Relaxed surfaces of In2AlF9 (P321)

Miller indices refer to the conventional cell with roughly a = 5.6 Å, c = 7.0 Å. A slab's termination, or an adsorbate's site, needn't be the most stable one. Unless it was free, the lattice is the bulk crystal's, which may come from another functional.

A (10-10) slab (3 Al, 27 F and 6 In atoms), relaxed in r2SCAN with the first 14 atoms held:
36
Lattice="5.5423 0 0 0 6.9326 0 0 0 28.7816" pbc="T T F"
F 1.296 5.899 12.012
F 4.27 5.899 11.97
Al 0 0 12.732
F 3.011 3.466 12.732
F 1.296 1.033 13.453
F 4.27 1.033 13.495
F 5.518 5.899 14.215
In 2.771 2.194 14.332
F 1.265 3.466 14.924
F 4.037 3.466 15.34
In 0 4.739 15.932
F 2.747 1.033 16.049
F 1.499 5.899 16.77
F 4.068 5.899 16.812
F 2.545 6.701 6.689
F 0.279 3.415 7.975
Al 2.856 0.106 8.242
F 4.381 0.783 8.586
F 1.744 1.125 9.029
F 2.808 5.694 9.31
In 0.021 2.312 9.548
F 3.79 3.233 10.141
F 1.064 3.595 10.784
F 5.505 1.037 11.229
In 2.756 4.7 11.155
Al 2.775 0.037 17.512
F 0.107 3.532 17.655
F 1.474 1.037 18.211
F 4.006 1.147 18.195
F 2.779 5.933 19.014
In 0.017 2.137 19.214
F 1.61 3.28 20.076
F 4.462 3.691 20.201
F 5.385 0.795 20.629
In 2.83 4.769 20.668
F 2.566 5.535 22.391

A (10-13) slab (10 Al, 90 F and 20 In atoms), relaxed in r2SCAN with the first 42 atoms held:
120
Lattice="5.5423 0 0 0 31.9625 0 0 0 24.7506" pbc="T T F"
F 5.518 4.792 10.581
F 2.747 20.773 10.581
In 0 6.842 10.882
In 2.771 22.823 10.882
F 1.296 14.865 11.132
F 4.27 14.903 11.113
F 4.068 30.846 11.132
F 1.499 30.884 11.113
F 0.24 8.836 11.334
F 3.011 24.817 11.334
F 1.296 2.807 11.537
F 4.068 18.788 11.537
F 4.27 2.769 11.555
F 1.499 18.75 11.555
In 0 10.829 11.787
In 2.771 26.81 11.787
F 5.518 12.88 12.087
F 2.747 28.861 12.087
F 4.037 6.861 12.285
F 1.265 22.842 12.285
Al 0 14.664 12.375
Al 2.771 30.645 12.375
F 1.265 6.486 12.466
F 4.037 22.467 12.466
F 2.747 0.467 12.663
F 5.518 16.448 12.663
In 2.771 2.517 12.964
In 0 18.499 12.964
F 4.068 10.54 13.214
F 1.499 10.578 13.196
F 1.296 26.521 13.214
F 4.27 26.559 13.196
F 3.011 4.511 13.416
F 0.24 20.492 13.416
F 4.27 14.425 13.637
F 1.296 14.463 13.619
F 1.499 30.406 13.637
F 4.068 30.444 13.619
In 2.771 6.505 13.869
In 0 22.486 13.869
F 2.747 8.555 14.17
F 5.518 24.536 14.17
F 2.815 2.199 6.353
F 4.954 27.348 6.995
F 2.451 7.375 7.083
F 5.341 22.988 7.17
F 1.5 11.971 7.493
F 3.709 9.508 8.109
In 2.765 1.606 8.178
F 4.072 16.008 8.214
F 1.075 25.199 8.327
F 1.419 0.04 8.395
F 4.074 0.006 8.457
Al 2.689 8 8.574
Al 5.509 23.835 8.575
In 2.63 11.133 8.831
F 1.12 16.071 8.751
In 5.463 27.031 8.825
F 1.299 2.898 9.044
In 5.225 17.501 8.969
F 3.965 19.096 8.974
F 4.352 25.085 8.974
F 4.229 2.884 9.064
F 1.597 9.297 9.136
F 3.244 13.282 9.051
F 1.329 18.755 9.133
F 0.21 29.187 9.07
F 4.096 7.436 9.48
F 1.298 22.976 9.458
F 1.633 6.927 9.589
F 4.403 22.73 9.624
In 2.756 15.089 9.672
In 0.007 31.124 9.678
F 3.123 17.161 10.178
F 3.976 27.387 10.23
Al 0.002 2.895 10.302
F 0.019 1.113 10.369
F 4.076 11.026 10.375
Al 2.735 19.05 10.351
F 1.463 11.562 10.54
F 1.166 26.864 10.461
F 1.463 17.766 14.21
F 1.166 2.464 14.289
Al 2.735 10.278 14.4
F 4.076 18.302 14.376
Al 0.002 26.433 14.448
F 0.019 28.214 14.382
F 3.976 1.941 14.521
F 3.123 12.167 14.572
F 4.403 6.598 15.127
In 2.756 14.239 15.079
In 0.007 30.166 15.072
F 1.633 22.4 15.162
F 1.298 6.351 15.293
F 4.096 21.892 15.271
F 1.329 10.573 15.617
F 1.597 20.03 15.614
F 0.21 0.141 15.68
F 3.244 16.045 15.7
F 1.299 26.43 15.706
F 4.229 26.444 15.687
F 4.352 4.243 15.777
F 3.965 10.232 15.777
In 5.225 11.827 15.781
In 5.463 2.297 15.926
In 2.63 18.195 15.92
F 1.12 13.257 16
Al 5.509 5.493 16.175
Al 2.689 21.328 16.177
F 4.074 29.322 16.294
F 1.075 4.129 16.424
F 1.419 29.288 16.356
F 4.072 13.32 16.537
F 3.709 19.82 16.642
In 2.765 27.722 16.572
F 1.5 17.356 17.257
F 5.341 6.34 17.581
F 2.451 21.953 17.667
F 4.954 1.98 17.756
F 2.815 27.129 18.398

A (10-10) slab (3 Al, 27 F and 6 In atoms), relaxed in r2SCAN with the first 14 atoms held:
36
Lattice="5.5423 0 0 0 6.9326 0 0 0 28.323" pbc="T T F"
F 4.037 3.466 11.554
F 1.265 3.466 11.97
In 2.771 4.739 12.562
F 5.518 1.033 12.679
F 1.296 5.899 13.441
F 4.27 5.899 13.399
Al 0 0 14.162
F 3.011 3.466 14.162
F 1.296 1.033 14.882
F 4.27 1.033 14.924
F 5.518 5.899 15.644
In 2.771 2.194 15.761
F 1.265 3.466 16.353
F 4.037 3.466 16.77
F 0.184 4.587 6.089
In 5.466 4.915 7.947
F 2.88 1.014 8.021
F 3.701 5.583 8.648
F 1.196 6.164 8.882
F 0.101 3.327 9.193
Al 2.766 0.093 9.424
F 4.33 0.75 10.121
F 1.756 1.269 10.347
F 2.677 5.934 10.889
In 0.01 2.182 10.964
F 2.677 0.998 17.434
In 0.01 4.751 17.359
F 1.756 5.663 17.976
F 4.33 6.183 18.202
Al 2.766 6.839 18.899
F 0.101 3.606 19.13
F 1.196 0.769 19.441
F 3.701 1.349 19.675
F 2.88 5.919 20.302
In 5.466 2.017 20.376
F 0.184 2.345 22.234

A (0001) slab (4 Al, 36 F and 8 In atoms), relaxed in r2SCAN with the first 22 atoms held:
48
Lattice="5.5423 0 0 0 9.5995 0 0 0 28.2052" pbc="T T F"
F 3.011 0 11.67
F 1.265 2.192 11.67
F 4.037 2.608 11.67
F 0.24 4.8 11.67
F 4.037 6.992 11.67
F 1.265 7.408 11.67
In 2.771 1.6 12.942
In 0 6.4 12.942
F 1.296 0.72 14.103
F 4.27 0.763 14.103
F 2.747 3.317 14.103
F 4.068 5.52 14.103
F 1.499 5.562 14.103
F 5.518 8.117 14.103
Al 0 0 15.136
Al 2.771 4.8 15.136
F 5.518 1.483 16.169
F 1.499 4.037 16.169
F 4.068 4.079 16.169
F 2.747 6.283 16.169
F 4.27 8.837 16.169
F 1.296 8.879 16.169
F 5.417 0.067 6.832
F 3.097 4.817 7.064
Al 0.091 9.58 8.434
Al 3.131 4.621 8.69
F 3.86 2.971 8.965
F 1.503 8.754 8.951
F 4.364 8.755 9.246
F 0.335 1.415 9.289
F 1.623 3.936 9.301
F 2.499 6.266 9.256
F 4.624 5.112 9.485
In 5.489 3.263 10.334
In 2.782 7.944 10.411
In 2.763 8.052 17.346
In 0.043 3.269 17.376
F 2.65 0.574 17.625
F 0.193 5.135 18.414
F 3.404 6.45 18.559
F 1.168 7.962 18.73
F 1.376 2.53 18.809
F 4.258 2.617 18.827
F 4.053 8.784 19.194
In 2.903 1.229 19.477
In 5.161 6.852 19.501
F 2.615 0.974 21.343
F 5.425 6.552 21.373

A (01-11) slab (6 Al, 54 F and 12 In atoms), relaxed in r2SCAN with the first 30 atoms held:
72
Lattice="8.8757 0 0 3.4608 10.5305 0 0 0 26.1787" pbc="T T F"
F 8.878 0.025 10.951
F 10.608 5.29 10.951
F 6.958 3.294 11.116
F 8.689 8.559 11.116
F 3.474 1.801 11.282
F 5.204 7.066 11.282
F 8.689 4.563 12.918
F 10.419 9.829 12.918
In 1.747 5.26 13.023
In 3.478 10.525 13.023
F 4.253 0.155 13.093
F 1.859 0.941 13.085
Al 3.461 1.78 13.089
F 5.077 2.587 13.128
F 2.638 3.389 13.051
F 5.983 5.42 13.093
F 3.59 6.207 13.085
Al 5.191 7.045 13.089
F 6.808 7.852 13.128
F 4.369 8.654 13.051
In 6.905 3.565 13.156
In 8.635 8.83 13.156
F 8.049 1.857 13.26
F 9.779 7.122 13.26
F 3.463 1.805 14.897
F 5.194 7.07 14.897
F 10.419 5.074 15.062
F 12.15 10.339 15.062
F 6.934 3.581 15.228
F 8.665 8.846 15.228
F 5.174 6.908 7.17
F 1.86 5.085 7.419
F 3.543 10.469 7.419
F 5.356 2.61 8.694
F 4.552 0.027 8.843
F 7.121 7.961 8.882
F 9.825 6.863 9.033
F 8.091 1.621 9.106
In 7.238 3.451 9.132
Al 1.829 5.228 9.089
In 5.19 7.044 9.107
In 8.964 8.693 9.126
Al 3.54 10.487 9.093
F 1.736 0.841 9.187
In 3.537 1.767 9.244
F 9.053 4.349 9.19
F 6.322 5.23 9.178
F 10.706 9.696 9.182
F 2.668 3.571 9.298
F 3.396 6.04 9.35
F 4.345 8.921 9.365
F 6.904 8.178 16.794
In 3.402 1.863 16.934
F 7.641 1.881 16.949
F 5.169 2.833 16.904
F 6.192 5.237 16.853
F 3.197 6.303 16.908
F 4.32 0.068 16.964
In 8.543 0.088 17.05
In 10.292 5.388 17.046
Al 6.862 3.602 17.082
F 8.607 4.281 17.114
In 5.189 7.056 17.066
F 9.314 7.161 17.063
Al 8.529 8.868 17.092
F 10.213 9.65 17.087
F 1.528 1.075 17.292
F 4.168 8.947 17.366
F 2.483 3.626 17.511
F 6.807 3.479 18.752
F 8.453 8.893 18.765
F 5.045 6.835 18.99

A (10-12) slab (4 Al, 36 F and 8 In atoms), relaxed in r2SCAN with the first 18 atoms held:
48
Lattice="5.5423 0 0 0 11.8411 0 0 0 25.3387" pbc="T T F"
In 0 0.155 11.169
F 5.518 9.925 11.234
F 0.24 2.197 11.264
F 5.518 6.31 11.295
Al 0 8.118 11.264
In 0 4.239 11.359
F 4.037 0.42 12.548
F 1.296 8.139 12.524
F 4.27 8.104 12.549
F 1.265 0.083 12.791
F 1.499 4.24 12.79
F 4.068 4.205 12.815
F 2.747 6.034 14.044
In 2.771 8.105 13.98
F 2.747 2.419 14.105
Al 2.771 4.226 14.074
F 3.011 10.147 14.074
In 2.771 0.348 14.169
F 2.83 3.721 6.84
F 2.718 0.492 7.332
F 1.586 6.602 7.923
F 4.038 6.575 8.075
F 1.634 9.929 8.239
F 3.951 9.925 8.259
In 2.791 4.895 8.352
In 2.777 8.184 8.577
Al 2.801 11.293 8.591
F 4.098 0.117 9.667
F 4.105 4.253 9.846
F 1.392 4.406 9.797
F 1.631 11.823 9.85
F 1.319 8.077 10.069
F 4.157 8.116 10.128
F 1.386 4.228 15.21
F 4.09 4.267 15.27
F 4.402 0.521 15.489
F 4.164 7.938 15.542
F 1.334 8.091 15.492
F 1.327 0.386 15.672
Al 0.03 1.051 16.748
In 0.006 4.16 16.762
In 0.02 7.449 16.987
F 1.179 2.419 17.08
F 4.405 2.415 17.1
F 1.267 5.769 17.263
F 4.357 5.742 17.416
F 5.489 0.012 18.007
F 0.059 8.623 18.498

A (01-12) slab (8 Al, 72 F and 16 In atoms), relaxed in r2SCAN with the first 36 atoms held:
96
Lattice="11.0846 0 0 0 11.8411 0 0 0 25.5804" pbc="T T F"
In 2.771 9.26 10.822
In 8.313 9.26 10.822
F 2.747 3.294 11.084
F 8.289 3.294 11.084
F 4.037 7.697 11.263
F 9.579 7.697 11.263
F 1.265 8.035 11.507
F 6.808 8.035 11.507
F 5.518 0.597 11.686
F 11.06 0.597 11.686
In 0 6.473 11.948
In 5.542 6.473 11.948
F 1.499 5.114 12.399
F 4.068 5.08 12.374
F 7.041 5.114 12.399
F 9.61 5.08 12.374
Al 2.771 3.891 12.79
Al 8.313 3.891 12.79
F 3.011 9.812 12.79
F 8.554 9.812 12.79
F 1.499 2.668 13.182
F 4.068 2.702 13.206
F 7.041 2.668 13.182
F 9.61 2.702 13.206
In 0 1.31 13.632
In 5.542 1.31 13.632
F 5.518 7.185 13.894
F 11.06 7.185 13.894
F 1.265 11.589 14.073
F 6.808 11.589 14.073
F 4.037 0.085 14.317
F 9.579 0.085 14.317
F 2.747 4.488 14.496
F 8.289 4.488 14.496
In 2.771 10.364 14.759
In 8.313 10.364 14.759
F 6.028 5.052 6.131
F 9.784 5.369 6.631
F 1.374 6.399 7.489
F 4.179 6.513 7.632
F 1.58 3.693 8.036
In 5.721 5.015 8.019
In 10.975 4.92 8.06
F 5.607 11.325 8.336
F 4.3 3.526 8.413
F 7.391 3.846 8.387
F 0.183 11.23 8.374
Al 2.726 6.757 8.452
F 10.017 3.185 8.645
F 2.6 8.389 8.887
F 8.066 8.525 9.018
In 2.735 2.455 9.241
In 8.314 2.28 9.326
F 1.027 1.44 9.606
F 6.491 1.496 9.58
F 9.5 0.725 9.697
F 3.97 0.938 9.69
F 2.705 5.708 9.725
F 5.726 5.713 9.927
F 11.051 5.67 9.951
Al 0.04 11.684 9.988
Al 5.551 11.741 9.962
F 4.48 10.366 10.451
F 1.608 10.893 10.482
F 7.075 10.948 10.498
F 10.154 10.317 10.582
F 4.611 9.307 14.998
F 1.533 8.675 15.083
F 7.151 8.73 15.099
F 10.022 9.258 15.13
F 5.508 2.112 15.63
Al 0.009 7.882 15.618
Al 5.582 7.939 15.593
F 0.183 2.069 15.654
F 8.247 2.074 15.855
F 9.513 6.845 15.891
F 3.958 7.058 15.884
F 0.949 6.286 16
F 6.569 6.343 15.974
In 8.277 5.327 16.339
In 2.772 5.502 16.255
F 2.524 11.099 16.563
F 8.142 11.234 16.694
F 4.475 4.598 16.936
Al 8.268 1.026 17.128
F 1.849 3.937 17.194
F 9.842 4.256 17.168
F 0.064 8.299 17.244
F 5.725 8.393 17.206
In 5.433 2.862 17.52
F 7.122 4.089 17.544
In 0.178 2.767 17.561
F 9.722 1.269 17.948
F 6.916 1.383 18.091
F 4.241 2.413 18.949
F 0.486 2.731 19.449
